Relaxed structures from a DFT study of these cases:
- a 2-atom Pt cluster on Ir(111)
- a single Pt adatom on Ir(111)
- a 3-atom Pt cluster on Ir(111)
- a 4-atom Pt cluster on Ir(111)
- a 5-atom Pt cluster on Ir(111)
- a 6-atom Pt cluster on Ir(111)

They can include metastable forms and reference structures, such as a clean host or a free molecule. Learned potentials proposed many of the starting structures, and made any amorphous part.

A slab (Ir64Pt3), relaxed in PBEsol with the first 32 atoms held:
67
Lattice="10.834 0 0 5.417 9.3825 0 0 0 25.0764" pbc="T T F"
Ir 1.355 0.782 1.998
Ir 4.063 0.782 1.998
Ir 6.772 0.782 1.998
Ir 9.48 0.782 1.998
Ir 2.708 3.127 1.998
Ir 5.417 3.127 1.998
Ir 8.125 3.127 1.998
Ir 10.834 3.127 1.998
Ir 4.063 5.473 1.998
Ir 6.772 5.473 1.998
Ir 9.48 5.473 1.998
Ir 12.188 5.473 1.998
Ir 5.417 7.819 1.998
Ir 8.125 7.819 1.998
Ir 10.834 7.819 1.998
Ir 13.542 7.819 1.998
Ir 2.708 1.564 4.21
Ir 5.417 1.564 4.21
Ir 8.125 1.564 4.21
Ir 10.834 1.564 4.21
Ir 4.063 3.909 4.21
Ir 6.772 3.909 4.21
Ir 9.48 3.909 4.21
Ir 12.189 3.909 4.21
Ir 5.417 6.255 4.21
Ir 8.125 6.255 4.21
Ir 10.834 6.255 4.21
Ir 13.542 6.255 4.21
Ir 6.772 8.601 4.21
Ir 9.48 8.601 4.21
Ir 12.188 8.601 4.21
Ir 14.897 8.601 4.21
Ir 1.361 2.353 6.4
Ir 4.063 2.363 6.423
Ir 6.764 2.353 6.4
Ir 9.48 2.356 6.402
Ir 5.418 4.696 6.397
Ir 8.124 4.692 6.402
Ir 10.836 4.692 6.402
Ir 13.542 4.696 6.396
Ir 4.063 7.019 6.401
Ir 6.774 7.022 6.399
Ir 9.48 7.027 6.392
Ir 12.185 7.022 6.399
Ir 5.417 9.379 6.379
Ir 8.125 9.378 6.383
Ir 10.834 9.378 6.383
Ir 13.542 9.379 6.379
Ir 5.415 7.827 8.548
Ir 13.545 7.826 8.548
Ir 1.343 0.75 8.553
Ir 4.063 0.743 8.552
Ir 6.782 0.75 8.553
Ir 9.48 0.774 8.55
Ir 2.697 3.062 8.581
Ir 5.429 3.062 8.581
Ir 8.142 3.105 8.601
Ir 10.818 3.105 8.601
Ir 4.063 5.512 8.583
Ir 6.786 5.511 8.596
Ir 9.48 5.479 8.579
Ir 12.174 5.511 8.596
Ir 8.126 7.818 8.555
Ir 10.834 7.818 8.555
Pt 6.642 4.031 10.648
Pt 12.318 4.031 10.648
Pt 4.063 4.024 10.668

A slab (Ir64Pt3), relaxed in RPBE with the first 32 atoms held:
67
Lattice="10.9924 0 0 5.4962 9.5197 0 0 0 25.4431" pbc="T T F"
Ir 1.375 0.794 2.027
Ir 4.122 0.794 2.027
Ir 6.871 0.794 2.027
Ir 9.619 0.794 2.027
Ir 2.748 3.173 2.027
Ir 5.496 3.173 2.027
Ir 8.244 3.173 2.027
Ir 10.992 3.173 2.027
Ir 4.122 5.553 2.027
Ir 6.871 5.553 2.027
Ir 9.619 5.553 2.027
Ir 12.367 5.553 2.027
Ir 5.496 7.933 2.027
Ir 8.244 7.933 2.027
Ir 10.992 7.933 2.027
Ir 13.74 7.933 2.027
Ir 2.748 1.586 4.272
Ir 5.496 1.586 4.272
Ir 8.244 1.586 4.272
Ir 10.992 1.586 4.272
Ir 4.122 3.966 4.272
Ir 6.871 3.966 4.272
Ir 9.619 3.966 4.272
Ir 12.367 3.966 4.272
Ir 5.496 6.347 4.272
Ir 8.244 6.347 4.272
Ir 10.992 6.347 4.272
Ir 13.74 6.347 4.272
Ir 6.871 8.727 4.272
Ir 9.619 8.727 4.272
Ir 12.367 8.727 4.272
Ir 15.115 8.727 4.272
Ir 0.014 0.004 6.49
Ir 5.487 0.005 6.486
Ir 8.248 0.001 6.468
Ir 1.387 2.374 6.501
Ir 4.125 2.369 6.486
Ir 6.864 2.389 6.483
Ir 9.616 2.383 6.467
Ir 2.753 4.751 6.482
Ir 5.491 4.759 6.497
Ir 8.242 4.767 6.478
Ir 10.992 4.764 6.479
Ir 4.129 7.141 6.467
Ir 6.876 7.146 6.489
Ir 9.612 7.149 6.485
Ir 12.363 7.142 6.47
Ir 8.248 9.516 6.474
Ir 1.312 0.807 8.715
Ir 4.172 0.792 8.68
Ir 6.887 0.794 8.666
Ir 9.608 0.797 8.67
Ir 2.707 3.2 8.684
Ir 5.531 3.189 8.722
Ir 8.245 3.174 8.674
Ir 10.968 3.183 8.669
Ir 6.891 5.575 8.689
Ir 9.615 5.563 8.682
Ir 12.346 5.577 8.679
Ir 5.47 7.915 8.679
Ir 11.017 7.926 8.674
Ir 13.743 7.924 8.673
Ir 4.123 5.552 8.762
Ir 8.241 7.918 8.761
Pt 2.801 0.338 10.761
Pt 4.055 3.672 10.788
Pt 3.386 2.001 12.529

A slab (Ir64Pt3), relaxed in PBEsol with the first 32 atoms held:
67
Lattice="10.834 0 0 5.417 9.3825 0 0 0 25.0764" pbc="T T F"
Ir 1.355 0.782 1.998
Ir 4.063 0.782 1.998
Ir 6.772 0.782 1.998
Ir 9.48 0.782 1.998
Ir 2.708 3.127 1.998
Ir 5.417 3.127 1.998
Ir 8.125 3.127 1.998
Ir 10.834 3.127 1.998
Ir 4.063 5.473 1.998
Ir 6.772 5.473 1.998
Ir 9.48 5.473 1.998
Ir 12.188 5.473 1.998
Ir 5.417 7.819 1.998
Ir 8.125 7.819 1.998
Ir 10.834 7.819 1.998
Ir 13.542 7.819 1.998
Ir 2.708 1.564 4.21
Ir 5.417 1.564 4.21
Ir 8.125 1.564 4.21
Ir 10.834 1.564 4.21
Ir 4.063 3.909 4.21
Ir 6.772 3.909 4.21
Ir 9.48 3.909 4.21
Ir 12.189 3.909 4.21
Ir 5.417 6.255 4.21
Ir 8.125 6.255 4.21
Ir 10.834 6.255 4.21
Ir 13.542 6.255 4.21
Ir 6.772 8.601 4.21
Ir 9.48 8.601 4.21
Ir 12.188 8.601 4.21
Ir 14.897 8.601 4.21
Ir 0.011 0.001 6.398
Ir 5.41 0.003 6.394
Ir 8.129 0 6.38
Ir 1.364 2.339 6.406
Ir 4.066 2.337 6.396
Ir 9.478 2.349 6.379
Ir 6.768 2.353 6.39
Ir 2.713 4.684 6.394
Ir 5.413 4.691 6.408
Ir 8.124 4.699 6.39
Ir 10.833 4.696 6.391
Ir 4.069 7.037 6.379
Ir 6.777 7.043 6.402
Ir 9.474 7.046 6.398
Ir 12.185 7.038 6.382
Ir 8.128 9.38 6.388
Ir 6.788 0.782 8.544
Ir 9.469 0.785 8.548
Ir 10.811 3.138 8.549
Ir 1.287 0.796 8.587
Ir 4.119 0.787 8.556
Ir 2.665 3.147 8.559
Ir 5.456 3.142 8.595
Ir 8.127 3.129 8.552
Ir 4.063 5.47 8.637
Ir 6.79 5.494 8.569
Ir 9.477 5.483 8.56
Ir 12.17 5.495 8.559
Ir 5.393 7.802 8.558
Ir 8.123 7.807 8.636
Ir 10.856 7.813 8.555
Ir 13.545 7.811 8.552
Pt 2.757 0.33 10.588
Pt 4 3.621 10.618
Pt 3.333 1.972 12.304

A slab (Ir64Pt4), relaxed in r2SCAN+rVV10 with the first 32 atoms held:
68
Lattice="10.8442 0 0 5.4221 9.3913 0 0 0 25.1" pbc="T T F"
Ir 1.356 0.783 2
Ir 4.067 0.783 2
Ir 6.778 0.783 2
Ir 9.489 0.783 2
Ir 2.711 3.13 2
Ir 5.422 3.13 2
Ir 8.133 3.13 2
Ir 10.844 3.13 2
Ir 4.067 5.478 2
Ir 6.778 5.478 2
Ir 9.489 5.478 2
Ir 12.2 5.478 2
Ir 5.422 7.826 2
Ir 8.133 7.826 2
Ir 10.844 7.826 2
Ir 13.555 7.826 2
Ir 2.711 1.565 4.214
Ir 5.422 1.565 4.214
Ir 8.133 1.565 4.214
Ir 10.844 1.565 4.214
Ir 4.067 3.913 4.214
Ir 6.778 3.913 4.214
Ir 9.489 3.913 4.214
Ir 12.2 3.913 4.214
Ir 5.422 6.261 4.214
Ir 8.133 6.261 4.214
Ir 10.844 6.261 4.214
Ir 13.555 6.261 4.214
Ir 6.778 8.609 4.214
Ir 9.489 8.609 4.214
Ir 12.2 8.609 4.214
Ir 14.911 8.609 4.214
Ir 0.008 0.01 6.404
Ir 5.41 0.004 6.423
Ir 8.126 0.003 6.388
Ir 4.072 2.349 6.41
Ir 12.197 2.349 6.392
Ir 6.779 2.35 6.403
Ir 9.475 2.356 6.408
Ir 2.707 4.689 6.395
Ir 5.434 4.701 6.405
Ir 8.139 4.69 6.4
Ir 10.827 4.704 6.41
Ir 6.792 7.032 6.429
Ir 9.489 7.039 6.401
Ir 14.907 7.047 6.383
Ir 12.183 7.053 6.403
Ir 8.132 9.379 6.403
Ir 1.312 0.8 8.594
Ir 4.109 0.81 8.592
Ir 6.796 0.776 8.579
Ir 9.487 0.781 8.561
Ir 5.411 3.144 8.61
Ir 8.159 3.098 8.607
Ir 10.839 3.139 8.568
Ir 2.703 3.163 8.606
Ir 4.036 5.492 8.56
Ir 6.719 5.499 8.592
Ir 9.527 5.465 8.596
Ir 12.205 5.48 8.561
Ir 5.387 7.842 8.558
Ir 8.092 7.847 8.574
Ir 10.881 7.822 8.621
Ir 13.553 7.831 8.564
Pt 2.709 1.472 10.643
Pt 6.95 3.946 10.669
Pt 8.235 6.195 10.691
Pt 9.356 8.501 10.705

A slab (Ir64Pt4), relaxed in r2SCAN+rVV10 with the first 32 atoms held:
68
Lattice="10.8442 0 0 5.4221 9.3913 0 0 0 25.1" pbc="T T F"
Ir 1.356 0.783 2
Ir 4.067 0.783 2
Ir 6.778 0.783 2
Ir 9.489 0.783 2
Ir 2.711 3.13 2
Ir 5.422 3.13 2
Ir 8.133 3.13 2
Ir 10.844 3.13 2
Ir 4.067 5.478 2
Ir 6.778 5.478 2
Ir 9.489 5.478 2
Ir 12.2 5.478 2
Ir 5.422 7.826 2
Ir 8.133 7.826 2
Ir 10.844 7.826 2
Ir 13.555 7.826 2
Ir 2.711 1.565 4.214
Ir 5.422 1.565 4.214
Ir 8.133 1.565 4.214
Ir 10.844 1.565 4.214
Ir 4.067 3.913 4.214
Ir 6.778 3.913 4.214
Ir 9.489 3.913 4.214
Ir 12.2 3.913 4.214
Ir 5.422 6.261 4.214
Ir 8.133 6.261 4.214
Ir 10.844 6.261 4.214
Ir 13.555 6.261 4.214
Ir 6.778 8.609 4.214
Ir 9.489 8.609 4.214
Ir 12.2 8.609 4.214
Ir 14.911 8.609 4.214
Ir 4.062 2.357 6.395
Ir 6.785 2.354 6.407
Ir 9.489 2.361 6.428
Ir 12.196 2.353 6.394
Ir 5.433 4.699 6.424
Ir 8.134 4.696 6.403
Ir 10.834 4.704 6.421
Ir 13.554 4.699 6.396
Ir 4.069 7.039 6.399
Ir 6.78 7.03 6.419
Ir 9.482 7.028 6.42
Ir 12.2 7.032 6.409
Ir 5.421 9.385 6.387
Ir 8.132 9.387 6.385
Ir 10.846 9.387 6.384
Ir 13.554 9.387 6.388
Ir 9.487 0.75 8.564
Ir 1.364 0.761 8.558
Ir 4.069 0.784 8.556
Ir 6.77 0.756 8.567
Ir 2.732 3.115 8.603
Ir 5.397 3.101 8.612
Ir 8.126 3.054 8.591
Ir 10.856 3.063 8.591
Ir 4.056 5.484 8.584
Ir 6.726 5.508 8.607
Ir 9.515 5.513 8.593
Ir 12.224 5.516 8.6
Ir 5.408 7.84 8.575
Ir 10.856 7.846 8.566
Ir 13.555 7.828 8.569
Ir 8.135 7.882 8.601
Pt 6.854 3.922 10.671
Pt 9.522 3.984 10.723
Pt 12.109 4.011 10.652
Pt 8.133 6.305 10.661

A slab (Ir64Pt4), relaxed in r2SCAN+rVV10 with the first 32 atoms held:
68
Lattice="10.8442 0 0 5.4221 9.3913 0 0 0 25.1" pbc="T T F"
Ir 1.356 0.783 2
Ir 4.067 0.783 2
Ir 6.778 0.783 2
Ir 9.489 0.783 2
Ir 2.711 3.13 2
Ir 5.422 3.13 2
Ir 8.133 3.13 2
Ir 10.844 3.13 2
Ir 4.067 5.478 2
Ir 6.778 5.478 2
Ir 9.489 5.478 2
Ir 12.2 5.478 2
Ir 5.422 7.826 2
Ir 8.133 7.826 2
Ir 10.844 7.826 2
Ir 13.555 7.826 2
Ir 2.711 1.565 4.214
Ir 5.422 1.565 4.214
Ir 8.133 1.565 4.214
Ir 10.844 1.565 4.214
Ir 4.067 3.913 4.214
Ir 6.778 3.913 4.214
Ir 9.489 3.913 4.214
Ir 12.2 3.913 4.214
Ir 5.422 6.261 4.214
Ir 8.133 6.261 4.214
Ir 10.844 6.261 4.214
Ir 13.555 6.261 4.214
Ir 6.778 8.609 4.214
Ir 9.489 8.609 4.214
Ir 12.2 8.609 4.214
Ir 14.911 8.609 4.214
Ir 0.005 0.001 6.412
Ir 5.42 -0.001 6.382
Ir 1.36 2.345 6.397
Ir 9.492 2.35 6.426
Ir 4.071 2.352 6.385
Ir 6.786 2.355 6.402
Ir 2.713 4.69 6.411
Ir 5.429 4.699 6.404
Ir 8.129 4.697 6.391
Ir 10.844 4.691 6.426
Ir 4.074 7.039 6.397
Ir 6.776 7.035 6.404
Ir 9.485 7.031 6.403
Ir 12.203 7.038 6.386
Ir 8.131 9.383 6.386
Ir 13.56 9.389 6.387
Ir 1.364 0.744 8.631
Ir 9.464 0.735 8.598
Ir 4.05 0.793 8.558
Ir 6.771 0.774 8.554
Ir 2.749 3.143 8.631
Ir 5.402 3.117 8.563
Ir 8.101 3.088 8.58
Ir 10.841 3.134 8.555
Ir 4.093 5.483 8.583
Ir 9.509 5.529 8.579
Ir 12.229 5.525 8.598
Ir 5.431 7.801 8.584
Ir 10.849 7.839 8.554
Ir 13.547 7.832 8.558
Ir 8.135 7.851 8.564
Ir 6.771 5.483 8.652
Pt 10.739 1.623 10.639
Pt 12.101 3.976 10.64
Pt 8.4 4.543 10.626
Pt 10.108 3.558 12.179

A slab (Ir64Pt4), relaxed in RPBE with the first 32 atoms held:
68
Lattice="10.9924 0 0 5.4962 9.5197 0 0 0 25.4431" pbc="T T F"
Ir 1.375 0.794 2.027
Ir 4.122 0.794 2.027
Ir 6.871 0.794 2.027
Ir 9.619 0.794 2.027
Ir 2.748 3.173 2.027
Ir 5.496 3.173 2.027
Ir 8.244 3.173 2.027
Ir 10.992 3.173 2.027
Ir 4.122 5.553 2.027
Ir 6.871 5.553 2.027
Ir 9.619 5.553 2.027
Ir 12.367 5.553 2.027
Ir 5.496 7.933 2.027
Ir 8.244 7.933 2.027
Ir 10.992 7.933 2.027
Ir 13.74 7.933 2.027
Ir 2.748 1.586 4.272
Ir 5.496 1.586 4.272
Ir 8.244 1.586 4.272
Ir 10.992 1.586 4.272
Ir 4.122 3.966 4.272
Ir 6.871 3.966 4.272
Ir 9.619 3.966 4.272
Ir 12.367 3.966 4.272
Ir 5.496 6.347 4.272
Ir 8.244 6.347 4.272
Ir 10.992 6.347 4.272
Ir 13.74 6.347 4.272
Ir 6.871 8.727 4.272
Ir 9.619 8.727 4.272
Ir 12.367 8.727 4.272
Ir 15.115 8.727 4.272
Ir 4.118 2.39 6.482
Ir 6.88 2.387 6.492
Ir 9.619 2.397 6.516
Ir 12.362 2.387 6.479
Ir 5.51 4.763 6.509
Ir 8.245 4.761 6.492
Ir 10.981 4.769 6.508
Ir 13.738 4.762 6.479
Ir 4.125 7.135 6.48
Ir 6.874 7.124 6.504
Ir 9.612 7.123 6.504
Ir 12.366 7.125 6.493
Ir 5.495 9.514 6.468
Ir 8.244 9.514 6.469
Ir 10.995 9.515 6.465
Ir 13.739 9.515 6.47
Ir 1.381 0.77 8.666
Ir 4.124 0.795 8.666
Ir 6.862 0.765 8.676
Ir 9.617 0.757 8.672
Ir 5.472 3.144 8.726
Ir 8.239 3.094 8.712
Ir 11.004 3.104 8.713
Ir 2.768 3.156 8.714
Ir 4.11 5.561 8.691
Ir 6.815 5.584 8.726
Ir 9.646 5.593 8.71
Ir 12.394 5.591 8.716
Ir 5.481 7.948 8.682
Ir 13.741 7.936 8.679
Ir 8.246 7.99 8.718
Ir 11.007 7.955 8.674
Pt 6.948 3.973 10.83
Pt 12.284 4.067 10.807
Pt 8.236 6.399 10.82
Pt 9.656 4.049 10.881

A slab (Ir64Pt4), relaxed in PBEsol with the first 32 atoms held:
68
Lattice="10.834 0 0 5.417 9.3825 0 0 0 25.0764" pbc="T T F"
Ir 1.355 0.782 1.998
Ir 4.063 0.782 1.998
Ir 6.772 0.782 1.998
Ir 9.48 0.782 1.998
Ir 2.708 3.127 1.998
Ir 5.417 3.127 1.998
Ir 8.125 3.127 1.998
Ir 10.834 3.127 1.998
Ir 4.063 5.473 1.998
Ir 6.772 5.473 1.998
Ir 9.48 5.473 1.998
Ir 12.188 5.473 1.998
Ir 5.417 7.819 1.998
Ir 8.125 7.819 1.998
Ir 10.834 7.819 1.998
Ir 13.542 7.819 1.998
Ir 2.708 1.564 4.21
Ir 5.417 1.564 4.21
Ir 8.125 1.564 4.21
Ir 10.834 1.564 4.21
Ir 4.063 3.909 4.21
Ir 6.772 3.909 4.21
Ir 9.48 3.909 4.21
Ir 12.189 3.909 4.21
Ir 5.417 6.255 4.21
Ir 8.125 6.255 4.21
Ir 10.834 6.255 4.21
Ir 13.542 6.255 4.21
Ir 6.772 8.601 4.21
Ir 9.48 8.601 4.21
Ir 12.188 8.601 4.21
Ir 14.897 8.601 4.21
Ir 4.059 2.354 6.392
Ir 6.778 2.351 6.402
Ir 9.48 2.357 6.418
Ir 12.186 2.351 6.389
Ir 5.427 4.693 6.417
Ir 8.126 4.692 6.402
Ir 10.826 4.698 6.414
Ir 13.541 4.693 6.392
Ir 4.065 7.032 6.395
Ir 6.775 7.025 6.413
Ir 9.474 7.025 6.412
Ir 12.188 7.026 6.403
Ir 5.416 9.376 6.382
Ir 8.125 9.379 6.381
Ir 10.836 9.379 6.379
Ir 13.541 9.378 6.384
Ir 1.361 0.761 8.549
Ir 4.064 0.785 8.548
Ir 9.478 0.749 8.553
Ir 6.763 0.757 8.558
Ir 2.723 3.112 8.591
Ir 5.396 3.102 8.607
Ir 8.124 3.053 8.583
Ir 10.841 3.06 8.584
Ir 4.051 5.479 8.574
Ir 6.72 5.503 8.594
Ir 9.51 5.51 8.577
Ir 12.214 5.512 8.591
Ir 5.405 7.832 8.564
Ir 10.846 7.84 8.556
Ir 13.543 7.822 8.558
Ir 8.128 7.87 8.598
Pt 12.094 4.004 10.637
Pt 8.126 6.287 10.65
Pt 6.862 3.926 10.66
Pt 9.516 3.995 10.712

A slab (Ir64Pt4), relaxed in RPBE with the first 32 atoms held:
68
Lattice="10.9924 0 0 5.4962 9.5197 0 0 0 25.4431" pbc="T T F"
Ir 1.375 0.794 2.027
Ir 4.122 0.794 2.027
Ir 6.871 0.794 2.027
Ir 9.619 0.794 2.027
Ir 2.748 3.173 2.027
Ir 5.496 3.173 2.027
Ir 8.244 3.173 2.027
Ir 10.992 3.173 2.027
Ir 4.122 5.553 2.027
Ir 6.871 5.553 2.027
Ir 9.619 5.553 2.027
Ir 12.367 5.553 2.027
Ir 5.496 7.933 2.027
Ir 8.244 7.933 2.027
Ir 10.992 7.933 2.027
Ir 13.74 7.933 2.027
Ir 2.748 1.586 4.272
Ir 5.496 1.586 4.272
Ir 8.244 1.586 4.272
Ir 10.992 1.586 4.272
Ir 4.122 3.966 4.272
Ir 6.871 3.966 4.272
Ir 9.619 3.966 4.272
Ir 12.367 3.966 4.272
Ir 5.496 6.347 4.272
Ir 8.244 6.347 4.272
Ir 10.992 6.347 4.272
Ir 13.74 6.347 4.272
Ir 6.871 8.727 4.272
Ir 9.619 8.727 4.272
Ir 12.367 8.727 4.272
Ir 15.115 8.727 4.272
Ir 0.005 0 6.494
Ir 5.495 0.001 6.464
Ir 1.377 2.378 6.487
Ir 4.125 2.387 6.471
Ir 6.88 2.39 6.485
Ir 9.624 2.383 6.513
Ir 2.75 4.757 6.495
Ir 5.506 4.764 6.49
Ir 8.242 4.762 6.477
Ir 10.993 4.754 6.513
Ir 4.133 7.134 6.48
Ir 6.872 7.13 6.49
Ir 9.615 7.127 6.485
Ir 12.372 7.134 6.473
Ir 8.24 9.515 6.471
Ir 13.749 9.518 6.472
Ir 9.595 0.741 8.717
Ir 1.379 0.752 8.746
Ir 4.106 0.802 8.669
Ir 6.86 0.781 8.664
Ir 8.206 3.127 8.692
Ir 2.787 3.189 8.746
Ir 5.474 3.157 8.675
Ir 10.989 3.175 8.67
Ir 4.152 5.559 8.694
Ir 9.639 5.609 8.693
Ir 12.4 5.599 8.717
Ir 5.506 7.904 8.694
Ir 10.998 7.947 8.664
Ir 13.733 7.938 8.669
Ir 8.247 7.96 8.675
Ir 6.871 5.553 8.771
Pt 10.886 1.647 10.795
Pt 12.261 4.029 10.794
Pt 8.56 4.577 10.778
Pt 10.27 3.59 12.411

A slab (Ir64Pt4), relaxed in PBEsol with the first 32 atoms held:
68
Lattice="10.834 0 0 5.417 9.3825 0 0 0 25.0764" pbc="T T F"
Ir 1.355 0.782 1.998
Ir 4.063 0.782 1.998
Ir 6.772 0.782 1.998
Ir 9.48 0.782 1.998
Ir 2.708 3.127 1.998
Ir 5.417 3.127 1.998
Ir 8.125 3.127 1.998
Ir 10.834 3.127 1.998
Ir 4.063 5.473 1.998
Ir 6.772 5.473 1.998
Ir 9.48 5.473 1.998
Ir 12.188 5.473 1.998
Ir 5.417 7.819 1.998
Ir 8.125 7.819 1.998
Ir 10.834 7.819 1.998
Ir 13.542 7.819 1.998
Ir 2.708 1.564 4.21
Ir 5.417 1.564 4.21
Ir 8.125 1.564 4.21
Ir 10.834 1.564 4.21
Ir 4.063 3.909 4.21
Ir 6.772 3.909 4.21
Ir 9.48 3.909 4.21
Ir 12.189 3.909 4.21
Ir 5.417 6.255 4.21
Ir 8.125 6.255 4.21
Ir 10.834 6.255 4.21
Ir 13.542 6.255 4.21
Ir 6.772 8.601 4.21
Ir 9.48 8.601 4.21
Ir 12.188 8.601 4.21
Ir 14.897 8.601 4.21
Ir 0.004 -0.001 6.406
Ir 5.415 0.002 6.377
Ir 1.359 2.343 6.397
Ir 9.483 2.346 6.416
Ir 4.066 2.352 6.382
Ir 6.778 2.355 6.395
Ir 2.711 4.689 6.407
Ir 5.426 4.695 6.403
Ir 8.124 4.693 6.391
Ir 10.836 4.688 6.416
Ir 4.073 7.032 6.394
Ir 6.773 7.027 6.403
Ir 9.476 7.028 6.395
Ir 12.194 7.034 6.382
Ir 8.122 9.378 6.382
Ir 13.549 9.38 6.382
Ir 4.048 0.79 8.548
Ir 6.761 0.77 8.543
Ir 10.825 3.133 8.538
Ir 10.839 7.833 8.543
Ir 13.536 7.823 8.549
Ir 1.361 0.747 8.622
Ir 9.456 0.733 8.592
Ir 2.742 3.139 8.621
Ir 5.397 3.113 8.556
Ir 8.089 3.074 8.57
Ir 4.088 5.478 8.575
Ir 6.77 5.474 8.645
Ir 9.508 5.531 8.57
Ir 12.219 5.518 8.592
Ir 5.426 7.794 8.575
Ir 8.128 7.843 8.555
Pt 10.731 1.633 10.628
Pt 12.077 3.964 10.628
Pt 8.417 4.522 10.605
Pt 10.103 3.55 12.179

A slab (Ir64Pt5), relaxed in r2SCAN+rVV10 with the first 32 atoms held:
69
Lattice="10.8442 0 0 5.4221 9.3913 0 0 0 25.1" pbc="T T F"
Ir 1.356 0.783 2
Ir 4.067 0.783 2
Ir 6.778 0.783 2
Ir 9.489 0.783 2
Ir 2.711 3.13 2
Ir 5.422 3.13 2
Ir 8.133 3.13 2
Ir 10.844 3.13 2
Ir 4.067 5.478 2
Ir 6.778 5.478 2
Ir 9.489 5.478 2
Ir 12.2 5.478 2
Ir 5.422 7.826 2
Ir 8.133 7.826 2
Ir 10.844 7.826 2
Ir 13.555 7.826 2
Ir 2.711 1.565 4.214
Ir 5.422 1.565 4.214
Ir 8.133 1.565 4.214
Ir 10.844 1.565 4.214
Ir 4.067 3.913 4.214
Ir 6.778 3.913 4.214
Ir 9.489 3.913 4.214
Ir 12.2 3.913 4.214
Ir 5.422 6.261 4.214
Ir 8.133 6.261 4.214
Ir 10.844 6.261 4.214
Ir 13.555 6.261 4.214
Ir 6.778 8.609 4.214
Ir 9.489 8.609 4.214
Ir 12.2 8.609 4.214
Ir 14.911 8.609 4.214
Ir 2.717 0 6.403
Ir 5.429 0.006 6.426
Ir 8.126 0.006 6.425
Ir 10.837 0 6.403
Ir 1.355 2.345 6.397
Ir 4.069 2.34 6.417
Ir 6.777 2.338 6.427
Ir 9.485 2.34 6.417
Ir 2.71 4.689 6.388
Ir 5.421 4.687 6.389
Ir 8.134 4.687 6.389
Ir 10.845 4.689 6.387
Ir 6.777 7.047 6.389
Ir 9.492 7.048 6.399
Ir 14.907 7.048 6.399
Ir 12.2 7.05 6.425
Ir 1.355 0.786 8.578
Ir 4.003 0.823 8.598
Ir 6.777 0.788 8.57
Ir 9.552 0.823 8.598
Ir 2.696 3.146 8.577
Ir 10.858 3.146 8.577
Ir 5.4 3.183 8.606
Ir 8.154 3.183 8.608
Ir 12.2 5.449 8.567
Ir 4.074 5.458 8.563
Ir 6.778 5.482 8.555
Ir 9.483 5.458 8.562
Ir 10.837 7.747 8.595
Ir 13.562 7.747 8.594
Ir 5.447 7.803 8.607
Ir 8.109 7.804 8.609
Pt 5.468 1.615 10.701
Pt 8.087 1.613 10.701
Pt 9.542 8.654 10.659
Pt 14.858 8.652 10.657
Pt 12.2 8.582 10.761

A slab (Ir64Pt5), relaxed in r2SCAN+rVV10 with the first 32 atoms held:
69
Lattice="10.8442 0 0 5.4221 9.3913 0 0 0 25.1" pbc="T T F"
Ir 1.356 0.783 2
Ir 4.067 0.783 2
Ir 6.778 0.783 2
Ir 9.489 0.783 2
Ir 2.711 3.13 2
Ir 5.422 3.13 2
Ir 8.133 3.13 2
Ir 10.844 3.13 2
Ir 4.067 5.478 2
Ir 6.778 5.478 2
Ir 9.489 5.478 2
Ir 12.2 5.478 2
Ir 5.422 7.826 2
Ir 8.133 7.826 2
Ir 10.844 7.826 2
Ir 13.555 7.826 2
Ir 2.711 1.565 4.214
Ir 5.422 1.565 4.214
Ir 8.133 1.565 4.214
Ir 10.844 1.565 4.214
Ir 4.067 3.913 4.214
Ir 6.778 3.913 4.214
Ir 9.489 3.913 4.214
Ir 12.2 3.913 4.214
Ir 5.422 6.261 4.214
Ir 8.133 6.261 4.214
Ir 10.844 6.261 4.214
Ir 13.555 6.261 4.214
Ir 6.778 8.609 4.214
Ir 9.489 8.609 4.214
Ir 12.2 8.609 4.214
Ir 14.911 8.609 4.214
Ir 2.71 0.01 6.387
Ir 6.773 2.345 6.415
Ir 9.492 2.345 6.415
Ir 4.07 2.35 6.414
Ir 12.195 2.35 6.414
Ir 2.71 4.692 6.395
Ir 5.418 4.688 6.397
Ir 8.132 4.689 6.397
Ir 10.845 4.688 6.397
Ir 4.066 7.041 6.415
Ir 6.777 7.036 6.386
Ir 9.487 7.036 6.385
Ir 12.198 7.042 6.414
Ir 10.847 9.386 6.401
Ir 13.554 9.388 6.403
Ir 16.26 9.386 6.4
Ir 6.747 0.776 8.526
Ir 9.519 0.777 8.526
Ir 1.383 0.773 8.576
Ir 4.04 0.774 8.577
Ir 2.711 3.13 8.581
Ir 5.397 3.153 8.645
Ir 8.134 3.199 8.584
Ir 10.868 3.152 8.645
Ir 4.073 5.451 8.577
Ir 6.774 5.505 8.562
Ir 9.493 5.505 8.561
Ir 12.192 5.452 8.576
Ir 5.44 7.808 8.632
Ir 8.134 7.826 8.562
Ir 10.828 7.808 8.633
Ir 13.556 7.759 8.592
Pt 6.785 2.2 10.664
Pt 9.483 2.197 10.665
Pt 12.208 8.7 10.669
Pt 14.903 8.702 10.669
Pt 8.132 0.762 12.371
